Relaxed structures from a DFT study of an ordered alloy with C on 1 of 8 P sites in InP (F-43m); neutral In8P7C cell of symmetry F-43m, in tension along [111]

They can include metastable forms, forms that only their symmetry keeps from distorting, and reference structures, such as a clean host or a free molecule. Many lattices were held, and may come from another functional.

The crystal with its guest (In8P7C), relaxed in r2SCAN with the lattice free:
{"group": "F-43m", "cell": {"a": 11.6}, "sites": [["C", "4a", 0, 0, 0], ["In", "16e", 0.1115, 0.1115, 0.8885], ["In", "16e", 0.1267, 0.1267, 0.3733], ["P", "4b", 0, 0, 0.5], ["P", "24g", 0.004, 0.25, 0.75]]}

The crystal with its guest (In8P7C), relaxed in r2SCAN with its tensile strain held at 1% and its other strains free:
{"group": "R3m", "cell": {"a": 8.181, "c": 20.293}, "sites": [["C", "3a", 0, 0, 0.1252], ["In", "3a", 0, 0, 0.0143], ["In", "3a", 0, 0, 0.4987], ["In", "9b", 0.0045, 0.5023, 0.0008], ["In", "9b", 0.1844, 0.3688, 0.8292], ["P", "3a", 0, 0, 0.6245], ["P", "9b", 0.0059, 0.5029, 0.6234], ["P", "9b", 0.1693, 0.3386, 0.459]]}

The crystal with its guest (In8P7C), relaxed in r2SCAN with its tensile strain held at 2.5% and its other strains free:
{"group": "R3m", "cell": {"a": 8.15, "c": 20.594}, "sites": [["C", "3a", 0, 0, 0.8747], ["In", "3a", 0, 0, 0.5007], ["In", "3a", 0, 0, 0.9843], ["In", "9b", 0.0346, 0.5173, 0.5036], ["In", "9b", 0.169, 0.3381, 0.3322], ["P", "3a", 0, 0, 0.3762], ["P", "9b", 0.005, 0.5025, 0.8752], ["P", "9b", 0.17, 0.3401, 0.7104]]}

The crystal with its guest (In8P7C), relaxed in r2SCAN with its tensile strain held at 5% and its other strains free:
{"group": "R3m", "cell": {"a": 8.101, "c": 21.096}, "sites": [["C", "3a", 0, 0, 0.8744], ["In", "3a", 0, 0, 0.4999], ["In", "3a", 0, 0, 0.9823], ["In", "9b", 0.0333, 0.5166, 0.5029], ["In", "9b", 0.1692, 0.3385, 0.3317], ["P", "3a", 0, 0, 0.3772], ["P", "9b", 0.0045, 0.5022, 0.8766], ["P", "9b", 0.1708, 0.3415, 0.7108]]}

The crystal with its guest (In8P7C), relaxed in r2SCAN with its tensile strain held at 7.5% and its other strains free:
{"group": "R3m", "cell": {"a": 8.058, "c": 21.599}, "sites": [["C", "3a", 0, 0, 0.8741], ["In", "3a", 0, 0, 0.4992], ["In", "3a", 0, 0, 0.9808], ["In", "9b", 0.032, 0.516, 0.5027], ["In", "9b", 0.1694, 0.3388, 0.3313], ["P", "3a", 0, 0, 0.3779], ["P", "9b", 0.0039, 0.502, 0.8776], ["P", "9b", 0.1714, 0.3428, 0.7111]]}

The crystal with its guest (In8P7C), relaxed in r2SCAN with its tensile strain held at 10% and its other strains free:
{"group": "R3m", "cell": {"a": 8.027, "c": 22.101}, "sites": [["C", "3a", 0, 0, 0.8737], ["In", "3a", 0, 0, 0.499], ["In", "3a", 0, 0, 0.9795], ["In", "9b", 0.0312, 0.5156, 0.5027], ["In", "9b", 0.1694, 0.3388, 0.3311], ["P", "3a", 0, 0, 0.3785], ["P", "9b", 0.0036, 0.5018, 0.8784], ["P", "9b", 0.172, 0.3439, 0.7109]]}

The crystal with its guest (In8P7C), relaxed in r2SCAN with its tensile strain held at 12.5% and its other strains free:
{"group": "R3m", "cell": {"a": 8.006, "c": 22.603}, "sites": [["C", "3a", 0, 0, 0.1266], ["In", "3a", 0, 0, 0.0212], ["In", "3a", 0, 0, 0.5013], ["In", "9b", 0.0055, 0.5028, 0.0025], ["In", "9b", 0.1819, 0.3638, 0.8299], ["P", "3a", 0, 0, 0.6213], ["P", "9b", 0.0113, 0.5057, 0.6229], ["P", "9b", 0.1682, 0.3363, 0.4546]]}

The crystal with its guest (In8P7C), relaxed in r2SCAN with its tensile strain held at 17.5% and its other strains free:
{"group": "R3m", "cell": {"a": 8.01, "c": 23.608}, "sites": [["C", "3a", 0, 0, 0.1243], ["In", "3a", 0, 0, 0.0228], ["In", "3a", 0, 0, 0.5051], ["In", "9b", 0.0091, 0.5046, 0.0045], ["In", "9b", 0.1815, 0.363, 0.8204], ["P", "3a", 0, 0, 0.6247], ["P", "9b", 0.0048, 0.5024, 0.1214], ["P", "9b", 0.0146, 0.5073, 0.6281]]}

The crystal with its guest (In8P7C), relaxed in r2SCAN with its tensile strain held at 16.25% and its other strains free:
{"group": "R3m", "cell": {"a": 8.002, "c": 23.357}, "sites": [["C", "3a", 0, 0, 0.1255], ["In", "3a", 0, 0, 0.0222], ["In", "3a", 0, 0, 0.5035], ["In", "9b", 0.0077, 0.5038, 0.0036], ["In", "9b", 0.1815, 0.3631, 0.8245], ["P", "3a", 0, 0, 0.6234], ["P", "9b", 0.0015, 0.5007, 0.1212], ["P", "9b", 0.0136, 0.5068, 0.6258]]}

The crystal with its guest (In8P7C), relaxed in r2SCAN with its tensile strain held at 15% and its other strains free:
{"group": "R3m", "cell": {"a": 7.999, "c": 23.105}, "sites": [["C", "3a", 0, 0, 0.1263], ["In", "3a", 0, 0, 0.0222], ["In", "3a", 0, 0, 0.5024], ["In", "9b", 0.0067, 0.5033, 0.003], ["In", "9b", 0.1815, 0.3631, 0.827], ["P", "3a", 0, 0, 0.6223], ["P", "9b", 0.0131, 0.5065, 0.6245], ["P", "9b", 0.1669, 0.3338, 0.4544]]}

The crystal with its guest (In8P7C), relaxed in PBEsol with the lattice free:
{"group": "F-43m", "cell": {"a": 11.54}, "sites": [["C", "4d", 0.25, 0.25, 0.75], ["In", "16e", 0.1232, 0.1232, 0.3768], ["In", "16e", 0.1387, 0.1387, 0.8613], ["P", "4c", 0.25, 0.25, 0.25], ["P", "24f", 0, 0, 0.2454]]}

The crystal with its guest (In8P7C), relaxed in PBEsol with its tensile strain held at 1% and its other strains free:
{"group": "R3m", "cell": {"a": 8.137, "c": 20.187}, "sites": [["C", "3a", 0, 0, 0.1252], ["In", "3a", 0, 0, 0.0146], ["In", "3a", 0, 0, 0.4986], ["In", "9b", 0.0049, 0.5025, 0.0009], ["In", "9b", 0.1847, 0.3694, 0.8292], ["P", "3a", 0, 0, 0.6244], ["P", "9b", 0.0067, 0.5034, 0.6232], ["P", "9b", 0.1697, 0.3394, 0.4592]]}

The crystal with its guest (In8P7C), relaxed in PBEsol with its tensile strain held at 2.5% and its other strains free:
{"group": "R3m", "cell": {"a": 8.105, "c": 20.487}, "sites": [["C", "3a", 0, 0, 0.8746], ["In", "3a", 0, 0, 0.5008], ["In", "3a", 0, 0, 0.984], ["In", "9b", 0.0352, 0.5176, 0.5036], ["In", "9b", 0.1693, 0.3386, 0.3321], ["P", "3a", 0, 0, 0.3762], ["P", "9b", 0.0057, 0.5029, 0.8751], ["P", "9b", 0.1705, 0.341, 0.7106]]}

The crystal with its guest (In8P7C), relaxed in PBEsol with its tensile strain held at 5% and its other strains free:
{"group": "R3m", "cell": {"a": 8.053, "c": 20.987}, "sites": [["C", "3a", 0, 0, 0.1258], ["In", "3a", 0, 0, 0.0182], ["In", "3a", 0, 0, 0.5001], ["In", "9b", 0.0057, 0.5028, 0.0016], ["In", "9b", 0.1835, 0.367, 0.8304], ["P", "3a", 0, 0, 0.6227], ["P", "9b", 0.0095, 0.5048, 0.6222], ["P", "9b", 0.1693, 0.3385, 0.4568]]}

The crystal with its guest (In8P7C), relaxed in PBEsol with its tensile strain held at 7.5% and its other strains free:
{"group": "R3m", "cell": {"a": 8.01, "c": 21.486}, "sites": [["C", "3a", 0, 0, 0.8738], ["In", "3a", 0, 0, 0.4993], ["In", "3a", 0, 0, 0.9801], ["In", "9b", 0.0325, 0.5162, 0.5025], ["In", "9b", 0.1696, 0.3393, 0.3313], ["P", "3a", 0, 0, 0.3781], ["P", "9b", 0.0047, 0.5024, 0.8777], ["P", "9b", 0.1722, 0.3443, 0.7113]]}

The crystal with its guest (In8P7C), relaxed in PBEsol with its tensile strain held at 10% and its other strains free:
{"group": "R3m", "cell": {"a": 7.973, "c": 21.986}, "sites": [["C", "3a", 0, 0, 0.8735], ["In", "3a", 0, 0, 0.4988], ["In", "3a", 0, 0, 0.9787], ["In", "9b", 0.0313, 0.5156, 0.5025], ["In", "9b", 0.1698, 0.3395, 0.331], ["P", "3a", 0, 0, 0.3787], ["P", "9b", 0.0042, 0.5021, 0.8785], ["P", "9b", 0.1729, 0.3459, 0.7114]]}

The crystal with its guest (In8P7C), relaxed in PBEsol with its tensile strain held at 12.5% and its other strains free:
{"group": "R3m", "cell": {"a": 7.953, "c": 22.486}, "sites": [["C", "3a", 0, 0, 0.8729], ["In", "3a", 0, 0, 0.4987], ["In", "3a", 0, 0, 0.9776], ["In", "9b", 0.0302, 0.5151, 0.503], ["In", "9b", 0.1698, 0.3396, 0.331], ["P", "3a", 0, 0, 0.379], ["P", "9b", 0.0035, 0.5017, 0.8791], ["P", "9b", 0.1735, 0.347, 0.7108]]}

The crystal with its guest (In8P7C), relaxed in PBEsol with its tensile strain held at 17.5% and its other strains free:
{"group": "R3m", "cell": {"a": 7.951, "c": 23.485}, "sites": [["C", "3a", 0, 0, 0.8747], ["In", "3a", 0, 0, 0.495], ["In", "3a", 0, 0, 0.9762], ["In", "9b", 0.0292, 0.5146, 0.5108], ["In", "9b", 0.1713, 0.3426, 0.3293], ["P", "3a", 0, 0, 0.376], ["P", "9b", 0.1686, 0.3373, 0.2125], ["P", "9b", 0.1752, 0.3504, 0.7066]]}

The crystal with its guest (In8P7C), relaxed in PBEsol with its tensile strain held at 16.88% and its other strains free:
{"group": "R3m", "cell": {"a": 7.939, "c": 23.361}, "sites": [["C", "3a", 0, 0, 0.874], ["In", "3a", 0, 0, 0.4961], ["In", "3a", 0, 0, 0.9762], ["In", "9b", 0.0291, 0.5146, 0.5086], ["In", "9b", 0.1709, 0.3418, 0.3298], ["P", "3a", 0, 0, 0.3772], ["P", "9b", 0.1676, 0.3352, 0.2127], ["P", "9b", 0.175, 0.35, 0.7078]]}

The crystal with its guest (In8P7C), relaxed in PBEsol with its tensile strain held at 16.25% and its other strains free:
{"group": "R3m", "cell": {"a": 7.938, "c": 23.235}, "sites": [["C", "3a", 0, 0, 0.8738], ["In", "3a", 0, 0, 0.4968], ["In", "3a", 0, 0, 0.9763], ["In", "9b", 0.0293, 0.5147, 0.5073], ["In", "9b", 0.1706, 0.3412, 0.33], ["P", "3a", 0, 0, 0.3776], ["P", "9b", 0.167, 0.334, 0.2127], ["P", "9b", 0.1748, 0.3495, 0.7085]]}

The crystal with its guest (In8P7C), relaxed in PBEsol with its tensile strain held at 15% and its other strains free:
{"group": "R3m", "cell": {"a": 7.939, "c": 22.985}, "sites": [["C", "3a", 0, 0, 0.1266], ["In", "3a", 0, 0, 0.0232], ["In", "3a", 0, 0, 0.5027], ["In", "9b", 0.0074, 0.5037, 0.003], ["In", "9b", 0.1815, 0.363, 0.8279], ["P", "3a", 0, 0, 0.6218], ["P", "9b", 0.0153, 0.5076, 0.6237], ["P", "9b", 0.1672, 0.3343, 0.454]]}

The crystal with its guest (In8P7C), relaxed in PBEsol with its tensile strain held at 15.64% and its other strains free:
{"group": "R3m", "cell": {"a": 7.938, "c": 23.113}, "sites": [["C", "3a", 0, 0, 0.8736], ["In", "3a", 0, 0, 0.4969], ["In", "3a", 0, 0, 0.9767], ["In", "9b", 0.0295, 0.5147, 0.5064], ["In", "9b", 0.1706, 0.3411, 0.3302], ["P", "3a", 0, 0, 0.3779], ["P", "9b", 0.1667, 0.3333, 0.2127], ["P", "9b", 0.1745, 0.349, 0.7091]]}

The crystal with its guest (In8P7C), relaxed in RPBE with the lattice free:
{"group": "F-43m", "cell": {"a": 11.816}, "sites": [["C", "4a", 0, 0, 0], ["In", "16e", 0.1116, 0.1116, 0.8884], ["In", "16e", 0.1267, 0.1267, 0.3733], ["P", "4b", 0, 0, 0.5], ["P", "24g", 0.0036, 0.25, 0.75]]}

The crystal with its guest (In8P7C), relaxed in RPBE with its tensile strain held at 1% and its other strains free:
{"group": "R3m", "cell": {"a": 8.334, "c": 20.67}, "sites": [["C", "3a", 0, 0, 0.1251], ["In", "3a", 0, 0, 0.0142], ["In", "3a", 0, 0, 0.4987], ["In", "9b", 0.0045, 0.5023, 0.0008], ["In", "9b", 0.1844, 0.3687, 0.8292], ["P", "3a", 0, 0, 0.6245], ["P", "9b", 0.0053, 0.5026, 0.6235], ["P", "9b", 0.169, 0.3381, 0.4589]]}

The crystal with its guest (In8P7C), relaxed in RPBE with its tensile strain held at 2.5% and its other strains free:
{"group": "R3m", "cell": {"a": 8.306, "c": 20.977}, "sites": [["C", "3a", 0, 0, 0.1253], ["In", "3a", 0, 0, 0.0154], ["In", "3a", 0, 0, 0.4993], ["In", "9b", 0.0048, 0.5024, 0.0011], ["In", "9b", 0.184, 0.3679, 0.8296], ["P", "3a", 0, 0, 0.6239], ["P", "9b", 0.006, 0.503, 0.6232], ["P", "9b", 0.1689, 0.3378, 0.4581]]}

The crystal with its guest (In8P7C), relaxed in RPBE with its tensile strain held at 5% and its other strains free:
{"group": "R3m", "cell": {"a": 8.263, "c": 21.489}, "sites": [["C", "3a", 0, 0, 0.1256], ["In", "3a", 0, 0, 0.0172], ["In", "3a", 0, 0, 0.5], ["In", "9b", 0.005, 0.5025, 0.0015], ["In", "9b", 0.1833, 0.3666, 0.8301], ["P", "3a", 0, 0, 0.6231], ["P", "9b", 0.0073, 0.5036, 0.6228], ["P", "9b", 0.1687, 0.3374, 0.4569]]}

The crystal with its guest (In8P7C), relaxed in RPBE with its tensile strain held at 7.5% and its other strains free:
{"group": "R3m", "cell": {"a": 8.223, "c": 22.0}, "sites": [["C", "3a", 0, 0, 0.126], ["In", "3a", 0, 0, 0.0188], ["In", "3a", 0, 0, 0.5004], ["In", "9b", 0.0053, 0.5027, 0.0019], ["In", "9b", 0.1827, 0.3653, 0.8302], ["P", "3a", 0, 0, 0.6224], ["P", "9b", 0.0086, 0.5043, 0.6227], ["P", "9b", 0.1685, 0.3369, 0.456]]}

The crystal with its guest (In8P7C), relaxed in RPBE with its tensile strain held at 10% and its other strains free:
{"group": "R3m", "cell": {"a": 8.197, "c": 22.512}, "sites": [["C", "3a", 0, 0, 0.1263], ["In", "3a", 0, 0, 0.0198], ["In", "3a", 0, 0, 0.5009], ["In", "9b", 0.0056, 0.5028, 0.0022], ["In", "9b", 0.1823, 0.3647, 0.8298], ["P", "3a", 0, 0, 0.6222], ["P", "9b", 0.0096, 0.5048, 0.6229], ["P", "9b", 0.1682, 0.3364, 0.4554]]}

The crystal with its guest (In8P7C), relaxed in RPBE with its tensile strain held at 12.5% and its other strains free:
{"group": "R3m", "cell": {"a": 8.184, "c": 23.024}, "sites": [["C", "3a", 0, 0, 0.8734], ["In", "3a", 0, 0, 0.4988], ["In", "3a", 0, 0, 0.9796], ["In", "9b", 0.0307, 0.5153, 0.5051], ["In", "9b", 0.1697, 0.3394, 0.3309], ["P", "3a", 0, 0, 0.3776], ["P", "9b", 0.002, 0.501, 0.8782], ["P", "9b", 0.172, 0.3439, 0.7094]]}

The crystal with its guest (In8P7C), relaxed in RPBE with its tensile strain held at 15% and its other strains free:
{"group": "R3m", "cell": {"a": 8.183, "c": 23.535}, "sites": [["C", "3a", 0, 0, 0.8743], ["In", "3a", 0, 0, 0.4974], ["In", "3a", 0, 0, 0.9792], ["In", "9b", 0.0305, 0.5153, 0.5093], ["In", "9b", 0.1704, 0.3408, 0.3299], ["P", "3a", 0, 0, 0.3761], ["P", "9b", 0.1672, 0.3343, 0.2115], ["P", "9b", 0.1726, 0.3452, 0.707]]}

The crystal with its guest (In8P7C), relaxed in RPBE with its tensile strain held at 17.5% and its other strains free:
{"group": "R3m", "cell": {"a": 8.191, "c": 24.047}, "sites": [["C", "3a", 0, 0, 0.8775], ["In", "3a", 0, 0, 0.4932], ["In", "3a", 0, 0, 0.978], ["In", "9b", 0.0302, 0.5151, 0.5178], ["In", "9b", 0.1722, 0.3444, 0.3279], ["P", "3a", 0, 0, 0.3731], ["P", "9b", 0.1705, 0.341, 0.2112], ["P", "9b", 0.1737, 0.3473, 0.7025]]}

The crystal with its guest (In8P7C), relaxed in RPBE with its tensile strain held at 13.45% and its other strains free:
{"group": "R3m", "cell": {"a": 8.18, "c": 23.218}, "sites": [["C", "3a", 0, 0, 0.126], ["In", "3a", 0, 0, 0.0209], ["In", "3a", 0, 0, 0.5019], ["In", "9b", 0.0067, 0.5034, 0.0029], ["In", "9b", 0.1819, 0.3639, 0.8266], ["P", "3a", 0, 0, 0.623], ["P", "9b", 0.0113, 0.5056, 0.6248], ["P", "9b", 0.167, 0.334, 0.4551]]}

The crystal (InP), relaxed in r2SCAN with its tensile strain held at 16.43% and its other strains free:
{"group": "R3m", "cell": {"a": 4.093, "c": 11.91}, "sites": [["In", "3a", 0, 0, 0.0017], ["P", "3a", 0, 0, 0.2483]]}
